Relaxed point defects in CdLi4Ge2Te3S4 (C2)

Each is one defect in a periodic cell, named by the atoms that it adds and removes. Nearby atoms may have rearranged, and its site needn't be the most stable one. Unless it was free, the lattice is the bulk crystal's, which may come from another functional.

Te in place of one Cd atom (Cd3Ge8Li16S16Te13, charge +1, atomic moments summing to 0.6 μB), loosely relaxed in r2SCAN+rVV10:
56
Lattice="1.0772 5.9571 -8.959 1.0772 -5.9571 -8.959 -12.7351 0 -0.1263" pbc="T T T"
Li -1.837 0.22 -16.221
S -3.693 -1.297 -15.938
Ge -5.496 -0.098 -15.418
S -7.261 -1.226 -14.738
S -1.039 1.812 -14.615
Li -8.954 0.383 -14.273
Te -11.1 -1.391 -13.654
Te -4.78 1.512 -13.478
Li -6.737 -2.573 -12.85
Li -0.499 0.363 -12.804
Li -6.844 3.369 -12.839
S -8.562 1.718 -12.355
S -2.21 -1.207 -12.263
Ge -10.209 -2.914 -11.76
Ge -10.39 2.757 -11.726
Ge -3.966 -0.078 -11.564
S 0.654 -4.153 -11.196
S -5.748 -1.305 -11.042
S 0.571 1.578 -11.013
Li -7.566 0.229 -10.76
Li -1.236 3.167 -10.772
Li -1.323 -2.725 -10.676
Te -9.512 4.365 -9.882
Te -9.473 -1.485 -9.776
Te -3.138 -4.501 -9.715
Te -3.13 1.503 -9.707
Te -11.299 -5.374 -9.29
Cd -5.286 -2.804 -9.01
Cd -5.281 3.179 -9.012
Cd 1.064 0.136 -8.939
Te -7.453 -4.479 -8.301
Te -7.451 1.51 -8.325
Te -0.999 4.415 -8.274
Te -1.145 -1.464 -8.224
Li -9.334 -2.737 -7.293
Li -9.34 3.19 -7.286
Li -3.027 0.27 -7.238
S -4.847 -1.28 -6.994
S -11.161 1.632 -7.043
S -11.269 -4.13 -6.858
Ge -6.633 -0.071 -6.455
Ge -0.219 2.829 -6.391
Ge -0.382 -2.974 -6.298
S -8.398 -1.188 -5.758
S -2.007 1.776 -5.667
Li -10.138 0.371 -5.256
Li -3.876 -2.578 -5.21
Li -3.758 3.374 -5.196
Te -5.815 1.517 -4.536
Te 0.485 -1.42 -4.384
Li -1.653 0.327 -3.805
S -9.595 1.818 -3.434
S -3.345 -1.246 -3.315
Ge -5.086 -0.101 -2.613
S -6.886 -1.304 -2.094
Li -8.669 0.283 -1.829

Te in place of one Ge atom (Cd4Ge7Li16S16Te13, charge +2), relaxed in r2SCAN+rVV10:
56
Lattice="1.0772 5.9571 -8.959 1.0772 -5.9571 -8.959 -12.7351 0 -0.1263" pbc="T T T"
Li -1.9 0.246 -16.237
S -3.703 -1.289 -15.94
Ge -5.536 -0.117 -15.453
S -7.268 -1.261 -14.749
S -0.951 1.832 -14.642
Li -8.974 0.279 -14.135
Te -4.749 1.536 -13.565
Te -11.084 -1.439 -13.521
Li -6.849 -2.639 -12.845
Li -0.418 0.342 -12.788
Li -6.787 3.337 -12.816
S -2.226 -1.214 -12.462
S -8.502 1.736 -12.333
Ge -4.009 -0.175 -11.755
Ge -10.257 2.847 -11.661
Ge -10.366 -3.05 -11.578
S -5.773 -1.34 -11.098
S 0.627 1.728 -11.106
S -5.604 4.514 -11.039
S 0.543 -4.192 -10.868
Li -1.323 -2.633 -10.802
Li -7.643 0.15 -10.752
Li -1.126 3.282 -10.683
Te -9.442 4.481 -9.861
Te -3.065 1.379 -9.837
Te -3.101 -4.443 -9.711
Te -9.605 -1.467 -9.687
Cd -11.641 -5.851 -9.136
Cd -5.313 -2.828 -9.054
Cd 1.054 0.329 -9.02
Cd -5.414 3.181 -8.892
Te -1.581 -0.722 -8.702
Te -7.452 -4.537 -8.379
Te -7.452 1.418 -8.3
Te -1.076 4.475 -8.207
Li -9.334 3.22 -7.385
Li -9.238 -2.787 -7.296
S -11.175 1.702 -7.059
S -11.071 -4.4 -7.001
S -4.874 -1.348 -6.991
Li -3.296 0.423 -6.889
Te -0.198 -2.949 -6.582
Ge -6.652 -0.148 -6.407
Ge -0.212 2.916 -6.348
S -8.424 -1.221 -5.696
S -1.96 1.826 -5.579
Li -10.037 0.513 -5.307
Li -3.802 3.304 -5.267
Li -3.809 -2.53 -5.188
Te -12.083 -1.365 -4.556
Te -5.829 1.467 -4.507
Li -1.501 0.457 -3.703
S -3.19 -1.211 -3.317
S -9.69 1.774 -3.309
Ge -4.955 -0.12 -2.595
Li -8.547 0.162 -1.912

Te in place of one Ge atom (Cd4Ge7Li16S16Te13, charge +1, atomic moments summing to 0.6 μB), loosely relaxed in r2SCAN+rVV10:
56
Lattice="1.0772 5.9571 -8.959 1.0772 -5.9571 -8.959 -12.7351 0 -0.1263" pbc="T T T"
Li -1.917 0.219 -16.28
S -3.713 -1.319 -15.97
Ge -5.518 -0.121 -15.453
S -7.255 -1.254 -14.733
S -1.037 1.799 -14.682
Li -8.981 0.297 -14.188
Te -11.098 -1.438 -13.533
Te -4.757 1.512 -13.534
Li -6.815 -2.61 -12.827
Li -0.453 0.383 -12.798
Li -6.804 3.348 -12.836
S -2.228 -1.198 -12.402
S -8.541 1.76 -12.369
Ge -3.986 -0.121 -11.655
Ge -10.348 -3.032 -11.589
Ge -10.277 2.882 -11.634
S -5.772 -1.306 -11.075
S 0.619 1.719 -11.071
S -5.691 4.583 -11.061
S 0.573 -4.203 -10.903
Li -1.291 -2.656 -10.784
Li -7.644 0.2 -10.773
Li -1.193 3.243 -10.704
Te -3.095 1.43 -9.764
Te -9.409 4.435 -9.789
Te -3.104 -4.451 -9.747
Te -9.563 -1.456 -9.713
Cd -11.607 -5.871 -9.166
Cd -5.279 -2.808 -9.051
Cd 1.038 0.28 -8.996
Cd -5.305 3.127 -8.99
Te -1.436 -1.03 -8.534
Te -7.416 -4.513 -8.369
Te -7.451 1.466 -8.315
Te -1.068 4.469 -8.234
Li -9.24 -2.795 -7.317
Li -9.336 3.2 -7.329
S -11.003 -4.453 -7.098
S -4.863 -1.321 -6.992
Li -3.213 0.399 -7.032
S -11.185 1.688 -7.04
Te -0.192 -2.976 -6.541
Ge -6.652 -0.119 -6.447
Ge -0.225 2.913 -6.36
S -8.417 -1.209 -5.729
S -1.987 1.825 -5.612
Li -10.059 0.483 -5.271
Li -3.832 -2.54 -5.197
Li -3.798 3.339 -5.249
Te -5.837 1.485 -4.534
Te -12.106 -1.248 -4.386
Li -1.557 0.469 -3.703
S -3.24 -1.209 -3.328
S -9.66 1.807 -3.322
Ge -5.008 -0.111 -2.619
Li -8.616 0.189 -1.882

Li in place of one S atom (Cd4Ge8Li17S15Te12, charge +1), loosely relaxed in r2SCAN+rVV10:
56
Lattice="1.0772 5.9571 -8.959 1.0772 -5.9571 -8.959 -12.7351 0 -0.1263" pbc="T T T"
S -3.766 -1.347 -15.926
Ge -5.522 -0.007 -15.464
Li -1.888 0.021 -14.985
S -7.245 -1.102 -14.688
Li -8.958 0.508 -14.205
Te -4.576 1.653 -13.616
Te -10.994 -1.427 -13.521
Li -6.826 -2.49 -12.789
Li -6.735 3.439 -12.684
S -2.063 -0.994 -12.495
Li -0.117 0.383 -12.446
S -8.508 1.827 -12.261
Ge -3.858 0.062 -11.663
Ge -10.28 -3.058 -11.596
Ge -10.28 2.972 -11.597
S -5.624 -1.175 -11.117
S 0.632 -4.23 -10.993
Li -1.074 -2.528 -10.766
Li -7.593 0.235 -10.763
S 0.643 1.815 -10.793
Li -1.127 3.461 -10.582
Te -3.011 -4.264 -9.841
Te -9.503 -1.446 -9.754
Te -3.019 1.576 -9.746
Te -9.451 4.554 -9.749
Cd -5.228 -2.699 -9.058
Cd -11.558 -5.657 -9.044
Cd -5.384 2.871 -8.97
Li -3.88 5.265 -8.988
Cd 0.992 0.123 -8.817
Te -7.417 -4.334 -8.319
Te -7.627 1.486 -8.267
Te -1.093 -1.647 -8.077
Te -1.14 4.753 -8.037
Li -2.86 0.268 -7.305
Li -9.421 3.352 -7.262
Li -9.423 -2.661 -7.236
S -11.137 -4.277 -6.99
S -4.818 -1.146 -7.047
S -11.229 1.757 -7.014
Ge -6.676 -0.07 -6.45
Ge -0.272 2.968 -6.342
Ge -0.45 -3.498 -6.174
S -2.019 1.819 -5.674
S -8.374 -1.195 -5.645
Li -3.724 -2.284 -5.291
Li -10.191 0.398 -5.218
Li -3.808 3.276 -5.153
Te -5.898 1.581 -4.564
Te 0.524 -1.569 -4.504
Li -1.364 0.41 -3.848
S -9.593 1.812 -3.368
S -3.19 -1.103 -3.341
Ge -4.954 0.056 -2.709
S -6.656 -1.208 -1.916
Li -8.615 0.282 -1.795

Li in place of one S atom (Cd4Ge8Li17S15Te12, charge +3), loosely relaxed in r2SCAN+rVV10:
56
Lattice="1.0772 5.9571 -8.959 1.0772 -5.9571 -8.959 -12.7351 0 -0.1263" pbc="T T T"
Li -2.238 0.068 -16.376
Ge -5.578 -0.178 -15.514
S -7.353 -1.184 -14.739
Li -9.022 0.435 -14.346
Te -11.08 -1.341 -13.601
Te -4.616 1.439 -13.64
Li -6.778 3.311 -12.955
Li -6.804 -2.598 -12.915
Li -1.088 1.07 -12.774
S -8.566 1.754 -12.459
S -2.063 -1.1 -12.361
Ge -10.303 2.856 -11.752
Ge -10.297 -2.994 -11.702
Ge -3.93 -0.092 -11.62
S -5.706 -1.317 -11.161
Li 0.172 -0.77 -11.218
S 0.564 -4.131 -11.106
S 0.53 1.735 -11.075
Li -7.558 0.228 -10.884
Li -1.472 -2.88 -10.819
Li -1.235 3.382 -10.553
Te -9.525 4.496 -9.959
Te -9.528 -1.381 -9.837
Te -3.085 1.474 -9.767
Te -3.225 -4.471 -9.696
Cd 1.063 -5.743 -9.214
Cd -5.408 -2.788 -9.089
Cd -5.325 3.071 -9.114
Cd -11.48 0.485 -9.007
Te -7.462 -4.585 -8.45
Te -1.083 -1.298 -8.425
Te -7.524 1.505 -8.403
Te -1.095 4.694 -8.164
Li -9.104 -2.702 -7.436
Li -9.322 3.325 -7.431
S -11.055 -4.246 -7.248
Li -3.083 0.311 -7.229
S -4.901 -1.248 -7.108
S -11.164 1.853 -6.978
S -4.934 4.453 -7.003
Ge 0.349 -2.601 -6.816
Ge -6.682 -0.027 -6.524
Ge -0.274 3.018 -6.392
S -8.417 -1.162 -5.779
S -2.027 1.862 -5.777
Li -10.115 0.477 -5.272
Li -3.761 3.37 -5.203
Li -4.39 -2.148 -5.04
Te 0.432 -1.466 -4.562
Te -5.817 1.51 -4.557
Li -1.595 0.532 -3.886
S -9.629 1.825 -3.377
S -3.211 -1.163 -3.306
Ge -5.043 -0.099 -2.64
S -6.775 -1.41 -2.2
Li -8.609 0.149 -2.002

Li in place of one S atom (Cd4Ge8Li17S15Te12, charge -1), loosely relaxed in r2SCAN+rVV10:
56
Lattice="1.0772 5.9571 -8.959 1.0772 -5.9571 -8.959 -12.7351 0 -0.1263" pbc="T T T"
Li -2.036 -0.069 -15.835
Ge -5.483 -0.177 -15.552
S -7.256 -1.17 -14.715
Li -9.023 0.405 -14.357
Te -4.389 1.369 -13.707
Te -11.056 -1.444 -13.585
Li -6.787 -2.622 -12.869
Li -6.904 3.29 -12.898
Li -0.329 0.151 -12.424
S -8.547 1.672 -12.394
S -2.138 -1.392 -12.278
Ge -10.362 -3.096 -11.651
Ge -10.261 2.915 -11.727
Ge -3.856 -0.169 -11.622
S 0.542 -4.29 -11.065
S -5.685 -1.325 -11.098
S 0.665 1.738 -10.964
Li -7.583 0.141 -10.857
Li -1.212 3.248 -10.813
Li -1.315 -2.807 -10.396
Te -9.449 4.514 -9.875
Te -9.484 -1.511 -9.821
Te -3.072 1.451 -9.791
Cd -5.323 3.086 -9.287
Cd -11.641 -5.774 -9.159
Cd -5.235 -2.78 -9.002
Cd -11.533 0.277 -9
Te -2.965 -4.259 -8.764
Te -7.51 1.513 -8.465
Te -7.411 -4.496 -8.397
Te -1.102 4.509 -8.215
Te -0.877 -1.386 -8.092
Li -9.265 3.336 -7.401
Li -9.36 -2.732 -7.341
Li -2.917 0.24 -7.303
S -11.13 -4.328 -7.154
S -4.898 4.39 -7.091
S -4.872 -1.195 -6.979
S -11.051 1.802 -7.007
Ge -6.642 0.1 -6.504
Ge -0.202 2.897 -6.412
Ge -0.359 -3.375 -6.303
Li -3.043 -2.683 -5.961
S -8.326 -1.164 -5.808
S -1.941 1.752 -5.705
Li -10.078 0.399 -5.264
Li -3.804 3.204 -5.238
Te -12.017 -1.526 -4.727
Li -5.382 -1.714 -4.56
Te -5.837 1.531 -4.522
Li -1.395 0.184 -3.947
S -3.162 -1.493 -3.702
S -9.644 1.778 -3.373
Ge -4.658 -0.052 -2.466
S -6.676 -1.413 -2.354
Li -8.497 0.16 -1.958

Li in place of one S atom (Cd4Ge8Li17S15Te12, charge -3), loosely relaxed in r2SCAN+rVV10:
56
Lattice="1.0772 5.9571 -8.959 1.0772 -5.9571 -8.959 -12.7351 0 -0.1263" pbc="T T T"
Li -1.935 0.239 -16.418
S -3.715 -1.266 -15.921
Li 0.719 0.356 -15.536
Ge -5.516 -0.07 -15.348
S -0.947 1.855 -14.917
S -7.217 -1.261 -14.642
Li -9.063 0.298 -14.644
Te 1.549 -1.107 -13.534
Te -4.735 1.56 -13.453
Li -0.597 0.528 -12.904
Li -6.889 3.352 -12.871
Li -6.792 -2.672 -12.722
S -8.639 1.679 -12.674
S -2.222 -1.16 -12.214
Ge -10.476 -3.455 -11.801
Ge -10.315 2.881 -11.838
Ge -3.981 -0.039 -11.489
S 0.62 1.687 -11.098
S -5.826 -1.214 -11.01
Li -7.867 0.192 -10.871
Li -1.137 3.284 -10.782
Li -1.029 -2.746 -10.644
S 0.545 -4.581 -10.467
Te -3.158 -4.428 -9.855
Te -9.454 4.25 -9.857
Te -9.64 -1.619 -9.823
Te -3.11 1.623 -9.697
Cd -11.609 0.252 -9.091
Cd -5.28 -2.784 -9.042
Cd -5.318 3.215 -9.016
Cd -10.997 -5.431 -8.437
Te -7.538 1.581 -8.391
Te -7.416 -4.466 -8.266
Te -1.148 -1.288 -8.299
Te -1.047 4.38 -8.298
Li -9.408 -2.747 -7.371
Li -9.452 3.298 -7.284
S -4.776 -1.23 -7.058
Li -2.918 0.396 -7.129
S -11.199 1.718 -6.94
Ge 0.01 -3.005 -6.619
Ge -6.634 -0.067 -6.579
Ge -0.24 3.01 -6.263
S -8.366 -1.221 -5.833
S -1.929 1.814 -5.429
Li -3.728 -2.577 -5.333
Li -3.7 3.407 -5.167
Li -10.025 0.435 -5.131
Te -5.805 1.532 -4.644
Te 0.536 -1.326 -4.47
Li -1.447 0.412 -3.476
S -3.272 -1.212 -3.414
S -9.375 1.598 -3.175
Ge -5.036 -0.081 -2.732
S -6.803 -1.324 -2.163
Li -8.654 0.068 -1.67

Li in place of one S atom (Cd4Ge8Li17S15Te12, charge +2, atomic moments summing to 0.6 μB), loosely relaxed in r2SCAN+rVV10:
56
Lattice="1.0772 5.9571 -8.959 1.0772 -5.9571 -8.959 -12.7351 0 -0.1263" pbc="T T T"
Ge -5.569 -0.063 -15.449
Li -2.057 -0.167 -14.873
S -7.319 -1.108 -14.675
Li -8.994 0.518 -14.192
Te -4.613 1.588 -13.604
Te -11.006 -1.419 -13.514
Li -6.851 -2.49 -12.791
Li -6.721 3.421 -12.677
S -2.099 -1.057 -12.498
Li -0.133 0.236 -12.278
S -8.517 1.842 -12.278
Ge -10.272 -3.057 -11.6
Ge -3.872 0.023 -11.644
Ge -10.261 2.99 -11.592
S -5.643 -1.2 -11.109
S 0.638 -4.233 -11.004
S -5.563 4.702 -10.853
Li -1.09 -2.588 -10.821
Li -7.579 0.244 -10.778
S 0.616 1.896 -10.845
Li -1.182 3.495 -10.526
Te -2.999 -4.296 -9.834
Te -9.48 -1.436 -9.769
Te -2.999 1.525 -9.739
Te -9.45 4.57 -9.747
Cd -11.608 -5.691 -9.086
Cd -5.219 -2.718 -9.066
Cd -11.615 0.257 -9.024
Cd -5.359 2.81 -8.983
Li -4.024 5.35 -8.903
Te -7.369 -4.405 -8.353
Te -7.632 1.464 -8.263
Te -1.049 -1.507 -8.21
Te -1.185 4.815 -7.981
Li -9.22 -2.652 -7.3
Li -2.901 0.272 -7.255
Li -9.417 3.343 -7.275
S -10.997 -4.229 -7.08
S -4.82 -1.169 -7.052
S -11.232 1.783 -7.014
S -4.919 4.511 -6.928
Ge -0.078 -3.089 -6.383
Ge -6.668 -0.083 -6.444
Ge -0.282 2.99 -6.341
S -2.029 1.835 -5.684
S -8.36 -1.214 -5.634
Li -10.1 0.467 -5.265
Li -3.911 -2.293 -5.212
Li -3.86 3.194 -5.107
Te -12.163 -1.434 -4.592
Te -5.923 1.543 -4.531
Li -1.428 0.456 -3.843
S -9.587 1.806 -3.351
S -3.183 -1.121 -3.339
Ge -4.951 0.016 -2.692
Li -8.593 0.241 -1.835

Li in place of one S atom (Cd4Ge8Li17S15Te12, charge -2, atomic moments summing to 0.6 μB), loosely relaxed in r2SCAN+rVV10:
56
Lattice="1.0772 5.9571 -8.959 1.0772 -5.9571 -8.959 -12.7351 0 -0.1263" pbc="T T T"
Li -1.925 0.263 -16.373
S -3.7 -1.259 -15.943
Li 0.734 0.28 -15.492
Ge -5.502 -0.073 -15.378
S -0.851 1.811 -14.852
S -7.207 -1.262 -14.675
Li -9.045 0.263 -14.615
Te 1.62 -1.301 -13.52
Te -4.715 1.563 -13.481
Li -0.525 0.461 -12.854
Li -6.867 3.331 -12.841
Li -6.805 -2.629 -12.75
S -8.639 1.663 -12.673
S -2.212 -1.18 -12.244
Ge -10.309 2.872 -11.831
Ge -10.387 -3.181 -11.538
Ge -3.969 -0.048 -11.523
S 0.626 1.672 -11.094
S -5.814 -1.226 -11.029
Li -7.77 0.257 -10.859
Li -1.151 3.258 -10.814
Li -1.099 -2.729 -10.675
S 0.639 -4.448 -10.598
Te -9.438 4.263 -9.878
Te -3.146 -4.429 -9.827
Te -3.116 1.618 -9.729
Te -9.532 -1.49 -9.642
Cd -5.294 -2.778 -9.039
Cd 1.033 0.235 -8.985
Cd -5.316 3.233 -9.035
Cd -11.074 -5.537 -8.463
Te -7.495 1.581 -8.356
Te -7.449 -4.455 -8.275
Te -1.186 -1.349 -8.305
Te -1.07 4.366 -8.308
Li -9.432 3.269 -7.301
Li -9.405 -2.762 -7.242
Li -2.96 0.366 -7.19
S -4.799 -1.255 -7.028
S -11.207 1.681 -7.007
Ge 0.059 -3.023 -6.622
Ge -6.635 -0.069 -6.536
Ge -0.255 2.924 -6.328
S -8.374 -1.193 -5.756
S -1.96 1.775 -5.499
Li -3.668 -2.596 -5.326
Li -10.122 0.407 -5.187
Li -3.717 3.395 -5.193
Te -5.823 1.545 -4.61
Te 0.512 -1.347 -4.456
Li -1.454 0.425 -3.534
S -3.28 -1.195 -3.405
S -9.564 1.73 -3.286
Ge -5.045 -0.076 -2.708
S -6.848 -1.268 -2.146
Li -8.734 0.169 -1.769

Li in place of one Te atom (Cd4Ge8Li17S16Te11, charge +1), loosely relaxed in r2SCAN+rVV10:
56
Lattice="1.0772 5.9571 -8.959 1.0772 -5.9571 -8.959 -12.7351 0 -0.1263" pbc="T T T"
Li -1.902 0.283 -16.097
S -3.735 -1.246 -15.915
Ge -5.543 -0.085 -15.317
S -0.975 1.873 -14.659
S -7.29 -1.235 -14.645
Li -9.006 0.416 -14.28
Li -2.642 -2.401 -14.174
Te 1.609 -1.347 -13.4
Te -4.687 1.435 -13.347
Li -0.549 0.413 -12.829
Li -6.747 3.382 -12.768
Li -6.903 -2.58 -12.714
S -8.532 1.779 -12.371
Li -1.736 -3.791 -12.057
S -2.12 -1.324 -11.994
Ge -10.31 2.998 -11.912
Ge -10.451 -2.959 -11.589
Ge -3.962 -0.182 -11.424
S 0.61 1.812 -11.172
S 0.446 -4.127 -10.874
S -5.785 -1.347 -10.918
Li -7.658 0.217 -10.729
Li -1.253 3.274 -10.721
Te -9.558 4.441 -9.895
Li -1.011 -2.38 -9.821
Te -3.126 -4.382 -9.56
Te -9.649 -1.47 -9.628
Te -3.036 1.445 -9.641
Cd -11.145 0.81 -9.264
Cd -11.646 -5.806 -9.06
Cd -5.215 3.179 -8.981
Cd -5.343 -2.785 -8.836
Te -7.397 1.534 -8.274
Te -1.149 4.456 -8.207
Te -7.507 -4.417 -8.148
Li -9.331 3.268 -7.33
Li -9.531 -2.744 -7.079
Li -3.039 0.388 -7.111
S -11.304 -4.394 -7.032
Ge -0.436 -2.999 -6.883
S -4.744 -1.257 -6.857
S -11.205 1.722 -6.949
Ge -6.546 -0.022 -6.386
Ge -0.257 2.977 -6.32
S -8.3 -1.123 -5.669
S -1.974 1.811 -5.499
Li -10.06 0.452 -5.186
Li -3.733 -2.553 -5.057
Te -12.073 -1.465 -4.939
Te -5.82 1.634 -4.446
Li -1.134 0.241 -3.786
S -3.207 -1.002 -3.244
S -9.775 1.827 -3.243
Ge -5.027 0.021 -2.524
S -6.791 -1.224 -2.015
Li -8.71 0.293 -1.684

Li in place of one Te atom (Cd4Ge8Li17S16Te11, charge +3), loosely relaxed in r2SCAN+rVV10:
56
Lattice="1.0772 5.9571 -8.959 1.0772 -5.9571 -8.959 -12.7351 0 -0.1263" pbc="T T T"
Li -2.138 0.224 -16.154
Ge -5.639 -0.167 -15.419
S -7.451 -1.16 -14.664
S -0.968 1.808 -14.627
Li -9.22 0.425 -14.211
Te -4.667 1.389 -13.57
Te 1.609 -1.581 -13.475
Li -6.54 3.195 -12.978
Li -6.889 -2.604 -12.878
Li -0.384 0.282 -12.798
S -8.633 1.99 -12.406
S -2.186 -1.264 -12.313
Ge -10.377 -3.18 -11.68
Ge -3.964 -0.186 -11.608
S -5.795 -1.357 -11.103
Ge -10.182 2.691 -11.081
S 0.563 -4.382 -11.021
S 0.601 1.763 -11.008
Li -7.569 0.26 -10.94
Li -1.323 -2.854 -10.777
Li -1.331 3.243 -10.625
Te -9.504 -1.495 -9.926
Te -3.229 1.457 -9.766
Te -3.284 -4.516 -9.732
Te -9.376 4.686 -9.748
Cd -5.444 3.083 -9.103
Cd 0.975 -5.846 -8.968
Cd -5.421 -2.784 -9.015
Cd 1.025 0.06 -9.022
Te -1.288 -1.402 -8.311
Te -7.617 1.422 -8.316
Te -7.626 -4.453 -8.226
Te -1.21 4.54 -8.214
Li -9.477 -2.588 -7.4
Li -3.268 0.309 -7.253
S -11.277 1.729 -7.254
Li -9.427 3.312 -7.326
S -11.274 -4.179 -7.098
S -4.983 4.542 -7.058
S -4.988 -1.348 -6.968
Ge -0.511 -3.301 -6.883
Ge -0.345 2.863 -6.464
Ge -6.744 -0.106 -6.439
S -2.081 1.729 -5.759
S -8.528 -1.221 -5.672
Li -9.884 0.798 -5.623
Li -3.833 -2.563 -5.25
Li -3.789 3.362 -5.275
Te -5.876 1.499 -4.571
Li -1.672 0.437 -3.84
S -9.646 1.635 -3.39
S -3.317 -1.265 -3.341
Li -9.282 -0.809 -3.344
Ge -5.078 -0.139 -2.682
S -6.953 -1.291 -2.181
Li -7.941 0.899 -1.762

Li in place of one Te atom (Cd4Ge8Li17S16Te11, charge -1), loosely relaxed in r2SCAN+rVV10:
56
Lattice="1.0772 5.9571 -8.959 1.0772 -5.9571 -8.959 -12.7351 0 -0.1263" pbc="T T T"
Li -1.81 0.255 -16.249
S -3.713 -1.27 -16.021
Ge -5.513 -0.083 -15.437
S -7.261 -1.192 -14.688
S -0.917 1.768 -14.697
Li -8.991 0.493 -14.225
Te -11.108 -1.498 -13.58
Te -4.734 1.504 -13.499
Li -6.767 -2.6 -12.81
Li -0.509 0.456 -12.781
Li -6.841 3.297 -12.833
S -2.21 -1.252 -12.315
S -8.63 1.857 -12.323
Ge -10.455 3.16 -11.883
Ge -10.301 -3.137 -11.702
Ge -3.96 -0.116 -11.59
S 0.702 -4.488 -11.116
S -5.77 -1.292 -11.027
S 0.608 1.672 -11.044
Li -7.696 0.265 -10.83
Li -0.959 -2.631 -10.74
Li -1.232 3.105 -10.659
Te -2.992 -4.444 -9.821
Te -9.553 -1.533 -9.83
Te -3.191 1.489 -9.732
Te -9.466 4.38 -9.669
Cd 0.918 0.158 -9.075
Cd -11.485 -5.767 -8.958
Cd -5.168 -2.789 -9.024
Cd -5.368 3.131 -9.028
Te -7.354 -4.438 -8.345
Te -1.087 -1.608 -8.308
Te -7.506 1.473 -8.275
Te -1.021 4.453 -8.263
Li -9.333 -2.8 -7.368
Li -2.882 0.155 -7.355
Li -9.424 3.21 -7.243
S -11.187 -4.231 -6.987
S -4.76 -1.309 -6.963
S -11.24 1.555 -7.044
Ge -6.595 -0.138 -6.482
Ge -0.241 2.849 -6.405
Ge -0.159 -2.851 -6.089
S -8.354 -1.269 -5.767
S -2.033 1.728 -5.744
Li -9.943 0.469 -5.362
Li -3.747 3.403 -5.322
Li -3.711 -2.67 -5.22
Te -5.777 1.481 -4.559
Li -0.516 -1.172 -4.009
Li -2.342 1.074 -3.498
S -9.578 1.723 -3.397
S -3.145 -1.23 -3.343
Ge -4.99 -0.136 -2.625
S -6.8 -1.328 -2.139
Li -8.735 0.14 -1.76

Li in place of one Te atom (Cd4Ge8Li17S16Te11, charge -3), loosely relaxed in r2SCAN+rVV10:
56
Lattice="1.0772 5.9571 -8.959 1.0772 -5.9571 -8.959 -12.7351 0 -0.1263" pbc="T T T"
Li -1.857 0.242 -16.209
S -3.76 -1.284 -16.015
Ge -5.534 -0.053 -15.451
S -7.267 -1.23 -14.754
S -0.893 1.747 -14.691
Li -8.966 0.433 -14.22
Te -4.803 1.583 -13.528
Te 1.594 -1.37 -13.412
Li -7.176 3.401 -12.872
Li -6.724 -2.552 -12.811
Li -0.524 0.488 -12.728
S -2.267 -1.181 -12.349
S -8.625 1.635 -12.216
Ge -10.416 3.049 -11.997
Ge -10.329 -3.02 -11.652
Ge -4.007 -0.042 -11.606
S 0.662 -4.37 -11.099
S -5.768 -1.273 -11.018
S 0.593 1.702 -10.995
Li -1.186 -2.732 -10.817
Li -1.235 3.168 -10.717
Li -7.652 0.244 -10.618
Te -3.048 -4.525 -9.77
Te -3.239 1.591 -9.765
Te -9.487 4.407 -9.793
Te -9.519 -1.526 -9.713
Cd -11.541 -5.793 -9.072
Cd -5.065 -2.73 -8.969
Cd 1.036 0.245 -9.007
Cd -5.554 3.056 -8.981
Te -0.938 -1.623 -8.414
Te -7.362 -4.305 -8.286
Te -1.079 4.47 -8.269
Te -7.494 1.261 -8.064
Li -2.643 0.215 -7.465
Li -9.374 3.215 -7.437
Li -9.543 -2.802 -7.22
S -4.386 -1.26 -7.094
S -11.236 -4.412 -7.012
S -11.268 1.642 -6.939
Ge -0.267 2.952 -6.357
Ge -6.572 -0.696 -6.304
Ge -0.129 -2.909 -6.132
S -2.068 1.814 -5.742
S -9.384 -1.271 -5.504
Li -9.373 0.983 -5.539
Li -3.654 -2.63 -5.318
Li -3.917 3.331 -5.235
Li -11.57 -1.05 -4.964
Te -5.883 1.398 -4.582
Li -1.927 0.626 -3.719
S -3.314 -1.266 -3.332
S -9.595 1.869 -3.342
Ge -5.105 -0.131 -2.632
S -6.912 -1.341 -2.094
Li -8.757 0.236 -1.765

Li in place of one Te atom (Cd4Ge8Li17S16Te11, charge +2, atomic moments summing to 0.6 μB), loosely relaxed in r2SCAN+rVV10:
56
Lattice="1.0772 5.9571 -8.959 1.0772 -5.9571 -8.959 -12.7351 0 -0.1263" pbc="T T T"
Li -1.921 0.285 -16.122
S -3.737 -1.247 -15.962
Ge -5.543 -0.099 -15.338
S -7.281 -1.247 -14.647
S -0.997 1.877 -14.606
Li -2.677 -2.414 -14.231
Li -8.973 0.375 -14.211
Te 1.605 -1.352 -13.402
Te -4.679 1.443 -13.387
Li -0.53 0.367 -12.751
Li -6.715 3.377 -12.766
Li -6.912 -2.584 -12.71
S -8.509 1.785 -12.34
Li -1.814 -3.814 -12.134
S -2.151 -1.34 -12.077
Ge -10.266 2.983 -11.801
Ge -10.452 -2.964 -11.591
Ge -3.978 -0.186 -11.466
S 0.623 1.827 -11.141
S 0.419 -4.112 -10.894
S -5.794 -1.343 -10.937
Li -7.648 0.209 -10.711
Li -1.259 3.284 -10.71
Li -1.093 -2.357 -10.063
Te -9.533 4.491 -9.845
Te -3.025 1.425 -9.677
Te -3.134 -4.356 -9.563
Te -9.642 -1.481 -9.631
Cd -11.149 0.775 -9.244
Cd 1.014 -5.821 -8.993
Cd -5.22 3.15 -9.004
Cd -5.368 -2.773 -8.855
Te -7.413 1.522 -8.266
Te -7.51 -4.439 -8.176
Te -1.169 4.47 -8.202
Li -9.337 3.27 -7.319
S -11.222 -4.392 -7.052
Li -9.417 -2.73 -7.096
Li -3.148 0.471 -7.129
S -11.221 1.724 -6.952
S -4.751 -1.261 -6.872
Ge -0.261 -3.134 -6.459
Ge -6.549 -0.031 -6.384
Ge -0.267 2.982 -6.325
S -8.298 -1.127 -5.652
S -1.991 1.814 -5.527
Li -9.976 0.525 -5.25
Li -3.775 -2.481 -5.032
Te -12.024 -1.428 -4.822
Te -5.832 1.633 -4.448
Li -1.185 0.262 -3.815
S -9.789 1.814 -3.254
S -3.201 -0.989 -3.229
Ge -5.034 0.025 -2.525
S -6.784 -1.229 -2.019
Li -8.674 0.301 -1.719
